Relaxed structures: Fm-3m NiSi2(111) on P63mc BeO(11-20)

5 cells of NiSi2(111) on 3 of BeO(11-20), with [1-21] along [1-101]; the film is strained by +2.5% and −4.9% in the plane and +1.2% along its normal. The learned potential PET-MAD placed the film on the substrate, for up to three pairs of terminations. DFT then relaxed up to 6 Å on each side of the interface, with the rest of the substrate held and the rest of the film rigid, and the same atoms of each slab alone.

The strained slab of Fm-3m NiSi2(111) alone (20 Ni and 40 Si atoms), relaxed in r2SCAN+rVV10:
60
Lattice="4.3662 4.657 0 -8.7324 4.657 0 0 0 24" pbc="T T F"
Si 0.9 1.084 6.607
Si -5.212 2.947 6.607
Si -1.719 3.878 6.607
Si 1.774 4.81 6.607
Si -4.339 6.673 6.607
Ni -3.162 2.278 7.346
Ni 0.331 3.209 7.346
Ni 3.824 4.141 7.346
Ni -5.782 5.072 7.346
Ni -2.289 6.003 7.346
Si -1.111 1.608 8.074
Si 2.382 2.54 8.074
Si -3.731 4.402 8.074
Si -0.238 5.334 8.074
Si -2.858 8.128 8.074
Si -3.161 2.272 9.63
Si 0.332 3.203 9.63
Si 3.825 4.134 9.63
Si -5.781 5.066 9.63
Si -2.288 5.997 9.63
Ni -1.109 1.606 10.434
Ni -3.729 4.4 10.434
Ni -0.236 5.331 10.434
Ni -6.349 7.194 10.434
Ni -2.856 8.125 10.434
Si -5.168 2.797 11.228
Si -1.675 3.729 11.228
Si 1.818 4.66 11.228
Si -7.788 5.591 11.228
Si -4.295 6.523 11.228
Si -1.095 1.588 12.764
Si -3.715 4.382 12.764
Si -0.222 5.313 12.764
Si -6.334 7.176 12.764
Si -2.841 8.107 12.764
Ni -5.155 2.776 13.546
Ni -1.662 3.708 13.546
Ni 1.831 4.639 13.546
Ni -7.775 5.57 13.546
Ni -4.282 6.502 13.546
Si -3.106 2.105 14.369
Si 0.387 3.036 14.369
Si -5.726 4.899 14.369
Si -2.233 5.83 14.369
Si -4.853 8.625 14.369
Si -5.165 2.804 15.909
Si -1.672 3.736 15.909
Si 1.821 4.667 15.909
Si -7.785 5.598 15.909
Si -4.292 6.53 15.909
Ni -3.112 2.128 16.659
Ni 0.381 3.059 16.659
Ni -5.732 4.922 16.659
Ni -2.239 5.854 16.659
Ni -4.859 8.648 16.659
Si -1.061 1.447 17.444
Si -3.68 4.241 17.444
Si -0.187 5.173 17.444
Si -6.3 7.035 17.444
Si -2.807 7.967 17.444
